Relaxed structures from a DFT study of a free-standing (111) film of 5 cation layers cut from monoclinic (P21/c) HfO2; with 3 NH3 taken up on each face per 49 Å² cell

They can include metastable forms, forms that only their symmetry keeps from distorting, and reference structures, such as a clean host or a free molecule. Many lattices were held, and may come from another functional. Learned potentials proposed many of the starting structures, and made any amorphous part.

A film (18 H, 20 Hf, 6 N and 40 O atoms), relaxed in r2SCAN+rVV10:
84
Lattice="7.2621 0 0 -3.1046 6.6914 0 0 0 31.5" pbc="T T F"
H 5.132 0.171 6.995
H 4.318 1.585 7.264
H -0.793 3.917 7.475
N 4.542 0.675 7.646
H 3.379 5.114 7.627
H 4.414 3.83 7.667
H 3.657 0.164 7.766
H 0.777 3.683 7.852
N -0.173 3.54 8.179
N 4.097 4.65 8.168
H -2.356 5.31 8.334
H -0.325 2.528 8.369
O -1.026 6.139 8.909
O -0.267 1.068 9.321
O 1.727 5.318 9.29
O 3.426 2.064 9.571
Hf 5.163 0.596 9.986
Hf 1.675 1.052 10.055
Hf -0.124 4.75 10.196
Hf 3.182 4.087 10.254
O 1.259 3.154 10.629
O 5.234 4.15 10.694
O 0.146 6.604 11.118
O 3.057 5.902 11.28
O 5.509 1.63 11.738
O 1.105 0.934 12.035
O 3.271 3.326 12.224
O -0.116 4.37 12.409
Hf 5.263 3.384 12.725
Hf 1.378 2.914 12.87
Hf 6.496 0.221 13
Hf -0.463 6.435 13.135
O -2.362 5.459 13.452
O 1.508 6.53 13.655
O -0.464 2.193 13.843
O 2.354 1.49 14.133
O 1.856 3.956 14.56
O 4.661 3.219 14.796
O -0.399 5.555 15.066
O 3.47 6.641 15.23
Hf 1.575 5.676 15.612
Hf -2.311 5.17 15.663
Hf 2.818 2.531 15.833
Hf 6.194 2.026 15.884
O 4.299 1.061 16.266
O 0.906 2.147 16.43
O 3.108 4.483 16.7
O -1.35 3.746 16.937
O -1.847 6.212 17.362
O 0.97 5.508 17.654
O 6.261 1.17 17.84
O 2.869 2.243 18.044
Hf 0.97 1.267 18.361
Hf 4.377 0.789 18.496
Hf -0.872 4.788 18.627
Hf 2.505 4.317 18.771
O 0.622 3.332 19.087
O 4.497 4.379 19.273
O 2.506 0.077 19.461
O 2.258 6.072 19.759
O 4.713 1.801 20.214
O 0.36 1.097 20.377
O 2.535 3.551 20.802
O -0.753 4.549 20.867
Hf 4.586 3.616 21.242
Hf 0.629 2.952 21.3
Hf -1.169 6.65 21.442
Hf 5.71 0.415 21.509
O 4.341 5.638 21.927
O 6.042 2.385 22.205
O 0.772 6.637 22.175
O 1.53 1.563 22.587
H 0.833 5.175 23.125
H 2.86 2.391 23.162
N 3.673 3.046 23.328
N 0.683 4.163 23.315
H -0.266 4.019 23.648
H -0.047 0.848 23.731
N 6.331 0.335 23.85
H 3.366 3.861 23.843
H 4.394 2.571 23.856
H 1.306 3.787 24.017
H 3.452 6.114 24.224
H 5.74 0.834 24.505

A film (18 H, 20 Hf, 6 N and 40 O atoms), relaxed in r2SCAN+rVV10:
84
Lattice="7.2621 0 0 -3.1046 6.6914 0 0 0 31.4" pbc="T T F"
H 5.436 0.294 6.986
H 4.539 1.675 7.156
H 3.852 0.215 7.468
N 4.716 0.752 7.535
H 3.296 5.005 7.489
H 4.244 3.705 7.555
H 0.536 3.792 7.584
H -1.112 3.927 7.605
N -0.304 3.58 8.113
N 4.011 4.558 8.055
H -0.364 2.562 8.303
H -1.96 5.654 8.406
O -1.145 6.12 8.793
O 1.657 5.365 9.207
O -0.264 1.1 9.262
O 3.424 2.024 9.503
Hf 5.143 0.612 9.889
Hf 1.643 1.105 10.002
Hf 3.2 4.116 10.071
Hf -0.113 4.706 10.136
O 1.269 3.16 10.518
O 5.231 4.154 10.608
O 0.077 6.587 10.996
O 3.057 5.899 11.169
O 5.485 1.622 11.655
O 1.09 0.96 11.96
O 3.263 3.317 12.114
O -0.112 4.36 12.315
Hf 5.237 3.383 12.627
Hf 1.392 2.929 12.792
Hf 6.479 0.219 12.898
Hf -0.477 6.436 13.042
O -2.367 5.463 13.353
O 1.495 6.516 13.552
O -0.477 2.193 13.752
O 2.354 1.489 14.048
O 1.854 3.957 14.479
O 4.648 3.225 14.705
O -0.407 5.554 14.97
O 3.458 6.638 15.132
Hf 1.567 5.68 15.523
Hf -2.32 5.173 15.569
Hf 2.816 2.532 15.749
Hf 6.19 2.028 15.785
O 4.295 1.062 16.172
O 0.9 2.149 16.338
O 3.102 4.487 16.613
O -1.356 3.747 16.841
O -1.851 6.213 17.267
O 0.963 5.511 17.561
O 6.256 1.169 17.746
O 2.864 2.244 17.951
Hf 0.963 1.267 18.267
Hf 4.373 0.791 18.403
Hf -0.878 4.789 18.531
Hf 2.5 4.32 18.679
O 0.617 3.333 18.992
O 4.492 4.38 19.179
O 2.5 0.078 19.367
O 2.253 6.074 19.666
O 4.709 1.803 20.121
O 0.355 1.099 20.283
O 2.53 3.552 20.708
O -0.757 4.55 20.772
Hf 4.582 3.617 21.149
Hf 0.625 2.953 21.205
Hf -1.172 6.651 21.347
Hf 5.706 0.416 21.417
O 4.337 5.639 21.83
O 6.037 2.387 22.111
O 0.769 6.638 22.082
O 1.526 1.563 22.492
H 0.828 5.175 23.034
H 2.856 2.391 23.067
N 3.669 3.046 23.234
N 0.679 4.162 23.222
H -0.041 0.853 23.628
H -0.269 4.016 23.556
N 6.338 0.339 23.754
H 4.389 2.57 23.763
H 3.361 3.86 23.75
H 1.304 3.785 23.921
H 3.463 6.119 24.129
H 5.753 0.839 24.414

A film (18 H, 20 Hf, 6 N and 40 O atoms), relaxed in r2SCAN+rVV10:
84
Lattice="7.2621 0 0 -3.1046 6.6914 0 0 0 31.5" pbc="T T F"
H 0.956 1.514 6.992
H 2.348 2.407 7.17
H 2.362 0.77 7.409
N 1.815 1.62 7.519
H 4.275 3.815 7.612
H -0.989 3.965 7.583
H 3.274 5.15 7.66
H 0.62 3.765 7.793
N 4.001 4.633 8.142
N -0.288 3.585 8.201
H -2.432 5.268 8.333
H -0.413 2.573 8.411
O -1.161 6.067 8.961
O -0.37 1.095 9.321
O 1.69 5.431 9.262
O 3.567 2.013 9.564
Hf 1.656 1.089 9.934
Hf 5.119 0.63 10.102
Hf -0.14 4.769 10.195
Hf 3.189 4.124 10.258
O 1.301 3.185 10.56
O 5.224 4.138 10.718
O 0.106 6.624 11.11
O 3.021 5.87 11.336
O 5.509 1.624 11.816
O 1.078 0.962 11.983
O 3.276 3.301 12.212
O -0.104 4.366 12.389
Hf 5.263 3.402 12.745
Hf 1.38 2.909 12.842
Hf 6.517 0.23 13.037
Hf -0.465 6.449 13.117
O -2.349 5.468 13.453
O 1.505 6.537 13.659
O -0.447 2.212 13.868
O 2.337 1.486 14.124
O 1.862 3.952 14.545
O 4.659 3.23 14.805
O -0.4 5.55 15.056
O 3.474 6.643 15.237
Hf 1.57 5.668 15.599
Hf -2.302 5.177 15.678
Hf 2.808 2.532 15.821
Hf 6.198 2.041 15.9
O 4.294 1.065 16.262
O 0.906 2.159 16.443
O 3.109 4.478 16.694
O -1.355 3.757 16.954
O -1.832 6.223 17.376
O 0.953 5.496 17.631
O 6.263 1.172 17.841
O 2.855 2.24 18.046
Hf 0.971 1.26 18.382
Hf 4.356 0.787 18.462
Hf -0.875 4.8 18.658
Hf 2.504 4.307 18.754
O 0.61 3.342 19.11
O 4.491 4.407 19.287
O 2.532 0.055 19.516
O 2.259 6.085 19.683
O 4.746 1.838 20.163
O 0.399 1.084 20.389
O 2.543 3.57 20.781
O -0.795 4.523 20.94
Hf 4.579 3.585 21.241
Hf 0.645 2.939 21.305
Hf 5.753 0.387 21.398
Hf -1.151 6.619 21.565
O 4.2 5.696 21.935
O 6.077 2.277 22.237
O 0.876 6.613 22.179
O 1.666 1.641 22.539
H 0.918 5.135 23.089
H 2.937 2.441 23.167
N 0.793 4.123 23.299
N 3.766 3.076 23.357
H -0.116 3.943 23.706
H 4.493 2.56 23.841
H 1.493 3.742 23.917
H 3.491 3.895 23.885
N -1.311 6.086 23.979
H 1.247 0.245 24.09
H -1.846 5.299 24.326
H -0.453 6.19 24.508

A film (18 H, 20 Hf, 6 N and 40 O atoms), relaxed in r2SCAN+rVV10:
84
Lattice="7.2621 0 0 -3.1046 6.6914 0 0 0 31.5" pbc="T T F"
H 0.962 1.502 6.995
H 2.35 2.403 7.162
H 2.373 0.768 7.411
N 1.822 1.616 7.519
H 4.286 3.81 7.617
H -0.972 3.97 7.578
H 3.283 5.145 7.658
H 0.635 3.762 7.799
N 4.01 4.63 8.143
N -0.276 3.586 8.2
H -2.424 5.265 8.334
H -0.405 2.575 8.409
O -1.154 6.067 8.963
O -0.362 1.095 9.322
O 1.699 5.431 9.264
O 3.575 2.012 9.566
Hf 1.664 1.089 9.935
Hf 5.128 0.63 10.103
Hf -0.131 4.769 10.196
Hf 3.197 4.123 10.26
O 1.309 3.185 10.561
O 5.233 4.137 10.719
O 0.114 6.623 11.112
O 3.03 5.87 11.337
O 5.517 1.623 11.818
O 1.086 0.962 11.985
O 3.285 3.301 12.213
O -0.096 4.366 12.39
Hf 5.272 3.401 12.746
Hf 1.389 2.908 12.843
Hf 6.525 0.23 13.038
Hf -0.457 6.449 13.119
O -2.341 5.468 13.455
O 1.513 6.537 13.66
O -0.439 2.212 13.869
O 2.345 1.486 14.125
O 1.869 3.951 14.546
O 4.667 3.23 14.806
O -0.392 5.55 15.057
O 3.482 6.643 15.238
Hf 1.578 5.668 15.601
Hf -2.294 5.176 15.679
Hf 2.816 2.532 15.822
Hf 6.206 2.04 15.901
O 4.302 1.065 16.263
O 0.914 2.158 16.444
O 3.116 4.478 16.695
O -1.348 3.757 16.955
O -1.824 6.223 17.376
O 0.961 5.496 17.632
O 6.271 1.171 17.841
O 2.863 2.24 18.047
Hf 0.978 1.26 18.382
Hf 4.363 0.787 18.463
Hf -0.867 4.8 18.658
Hf 2.512 4.306 18.755
O 0.617 3.342 19.111
O 4.499 4.407 19.288
O 2.54 0.054 19.516
O 2.266 6.084 19.683
O 4.754 1.838 20.164
O 0.407 1.084 20.389
O 2.551 3.571 20.782
O -0.788 4.523 20.94
Hf 4.587 3.585 21.241
Hf 0.653 2.938 21.305
Hf 5.76 0.387 21.398
Hf -1.143 6.619 21.566
O 4.208 5.696 21.935
O 6.085 2.277 22.237
O 0.883 6.613 22.179
O 1.675 1.641 22.538
H 0.928 5.133 23.092
H 2.946 2.443 23.168
N 0.798 4.122 23.3
N 3.774 3.079 23.358
H -0.115 3.948 23.701
H 4.5 2.565 23.843
H 1.491 3.738 23.924
H 3.497 3.899 23.882
N -1.301 6.092 23.982
H 1.253 0.25 24.089
H -1.829 5.306 24.342
H -0.44 6.207 24.505

A film (18 H, 20 Hf, 6 N and 40 O atoms), relaxed in r2SCAN+rVV10:
84
Lattice="7.2621 0 0 -3.1046 6.6914 0 0 0 31.4" pbc="T T F"
H 5.45 0.305 6.988
H 4.534 1.672 7.165
H 3.869 0.202 7.473
N 4.725 0.75 7.539
H 3.31 4.992 7.487
H 4.282 3.708 7.567
H 0.576 3.783 7.599
H -1.069 3.931 7.585
N -0.276 3.578 8.111
N 4.026 4.558 8.061
H -0.347 2.561 8.3
H -1.952 5.649 8.41
O -1.134 6.116 8.796
O 1.671 5.364 9.212
O -0.252 1.1 9.264
O 3.435 2.022 9.508
Hf 5.157 0.61 9.894
Hf 1.655 1.102 10.004
Hf 3.213 4.115 10.077
Hf -0.101 4.704 10.138
O 1.281 3.157 10.521
O 5.244 4.151 10.611
O 0.089 6.584 10.998
O 3.071 5.899 11.174
O 5.499 1.621 11.66
O 1.102 0.957 11.962
O 3.276 3.314 12.119
O -0.1 4.359 12.318
Hf 5.25 3.381 12.633
Hf 1.402 2.926 12.791
Hf 6.492 0.218 12.905
Hf -0.465 6.433 13.043
O -2.355 5.462 13.358
O 1.506 6.516 13.554
O -0.463 2.192 13.757
O 2.364 1.486 14.05
O 1.866 3.955 14.478
O 4.663 3.226 14.712
O -0.395 5.551 14.97
O 3.471 6.639 15.139
Hf 1.58 5.676 15.522
Hf -2.303 5.173 15.578
Hf 2.823 2.531 15.745
Hf 6.207 2.035 15.798
O 4.303 1.062 16.175
O 0.912 2.157 16.35
O 3.118 4.482 16.611
O -1.351 3.752 16.858
O -1.825 6.22 17.279
O 0.96 5.496 17.543
O 6.269 1.167 17.746
O 2.862 2.24 17.956
Hf 0.975 1.256 18.287
Hf 4.363 0.788 18.376
Hf -0.872 4.797 18.559
Hf 2.509 4.307 18.667
O 0.615 3.341 19.017
O 4.497 4.409 19.197
O 2.537 0.053 19.421
O 2.263 6.085 19.595
O 4.757 1.841 20.072
O 0.404 1.083 20.296
O 2.55 3.569 20.69
O -0.789 4.523 20.847
Hf 0.651 2.939 21.211
Hf 4.586 3.587 21.151
Hf 5.761 0.389 21.308
Hf -1.144 6.619 21.471
O 4.206 5.695 21.843
O 6.085 2.279 22.148
O 0.882 6.618 22.085
O 1.671 1.64 22.445
H 0.926 5.138 22.992
H 2.942 2.439 23.074
N 0.804 4.126 23.202
N 3.773 3.072 23.266
H -0.102 3.945 23.614
H 4.5 2.55 23.743
H 1.508 3.747 23.818
H 3.501 3.885 23.805
N -1.303 6.084 23.882
H 1.254 0.243 23.994
H -1.838 5.297 24.228
H -0.446 6.189 24.412

A film (18 H, 20 Hf, 6 N and 40 O atoms), relaxed in r2SCAN+rVV10:
84
Lattice="7.2621 0 0 -3.1046 6.6914 0 0 0 31.3" pbc="T T F"
H 5.447 0.3 6.978
H 4.552 1.681 7.141
H 3.862 0.223 7.453
N 4.725 0.759 7.522
H 4.244 3.704 7.547
H 3.295 5.004 7.476
H 0.537 3.801 7.572
H -1.111 3.933 7.598
N 4.011 4.56 8.043
N -0.301 3.588 8.103
H -0.36 2.57 8.293
H -1.957 5.662 8.397
O -1.143 6.126 8.785
O 1.66 5.372 9.197
O -0.261 1.109 9.254
O 3.428 2.028 9.495
Hf 5.146 0.618 9.879
Hf 1.646 1.111 9.996
Hf 3.203 4.122 10.061
Hf -0.109 4.711 10.127
O 1.273 3.166 10.509
O 5.235 4.156 10.598
O 0.08 6.592 10.988
O 3.064 5.906 11.157
O 5.486 1.625 11.648
O 1.095 0.967 11.954
O 3.266 3.326 12.107
O -0.109 4.364 12.308
Hf 5.241 3.386 12.617
Hf 1.397 2.934 12.788
Hf 6.481 0.222 12.888
Hf -0.471 6.441 13.035
O -2.363 5.469 13.345
O 1.5 6.517 13.545
O -0.471 2.194 13.745
O 2.363 1.495 14.04
O 1.854 3.958 14.479
O 4.651 3.226 14.693
O -0.404 5.563 14.964
O 3.46 6.641 15.128
Hf 1.569 5.682 15.524
Hf -2.319 5.175 15.554
Hf 2.822 2.533 15.746
Hf 6.196 2.027 15.775
O 4.306 1.068 16.172
O 0.908 2.145 16.335
O 3.114 4.482 16.606
O -1.35 3.75 16.821
O -1.859 6.214 17.259
O 0.975 5.514 17.555
O 6.265 1.191 17.755
O 2.866 2.24 17.955
Hf 0.974 1.267 18.265
Hf 4.389 0.795 18.412
Hf -0.894 4.775 18.512
Hf 2.524 4.322 18.682
O 0.612 3.344 18.992
O 4.499 4.383 19.193
O 2.513 0.05 19.346
O 2.278 6.083 19.653
O 4.702 1.802 20.142
O 0.423 1.117 20.312
O 2.531 3.551 20.702
O -0.77 4.543 20.791
Hf 0.612 2.998 21.172
Hf 4.562 3.587 21.238
Hf -1.143 6.597 21.305
Hf 5.723 0.399 21.421
O 4.337 5.68 21.805
O 0.764 6.601 22.046
O 6.105 2.337 22.102
O 1.644 1.581 22.516
H 2.458 2.047 22.904
H 0.864 5.14 23.005
N 0.807 4.121 23.195
N 3.752 3.15 23.257
H 1.62 3.777 23.697
H -0.028 3.906 23.729
N 6.145 0.26 23.778
H -0.251 0.793 23.845
H 4.467 2.702 23.822
H 3.527 4.008 23.752
H 3.211 6.029 24.16
H 5.425 0.722 24.322
